Relaxed structures from a DFT study of gaseous RhMe(CO); name: carbonyl(methyl)rhodium

They can include metastable forms and fragments. An ion may have rearranged or come apart. Learned potentials proposed many of the starting structures.

The neutral form of RhMe(CO) (2 C, 3 H, 1 O and 1 Rh atoms, singlet), relaxed in ωB97X-D3(BJ):
7
pbc="F F F"
Rh -0.485 -1.287 0.41
C -0.646 0.671 0.191
H -0.649 0.994 -0.852
H 0.102 1.238 0.748
H -1.642 0.856 0.632
C 1.14 -1.271 -0.326
O 2.179 -1.201 -0.804

The cation of RhMe(CO) (2 C, 3 H, 1 O and 1 Rh atoms, charge +1, doublet), relaxed in ωB97X-D3(BJ):
7
pbc="F F F"
Rh -0.526 -1.268 0.453
C -0.664 0.699 0.184
H -0.644 0.957 -0.875
H 0.104 1.234 0.743
H -1.663 0.854 0.619
C 1.187 -1.26 -0.328
O 2.205 -1.216 -0.797

The anion of RhMe(CO) (2 C, 3 H, 1 O and 1 Rh atoms, charge -1, doublet), relaxed in ωB97X-D3(BJ):
7
pbc="F F F"
Rh -0.604 -0.173 0.37
C 1.198 0.295 -0.738
H 1.287 -0.297 -1.662
H 1.236 1.354 -1.037
H 2.11 0.102 -0.152
C -2.126 -0.532 1.309
O -3.1 -0.749 1.91
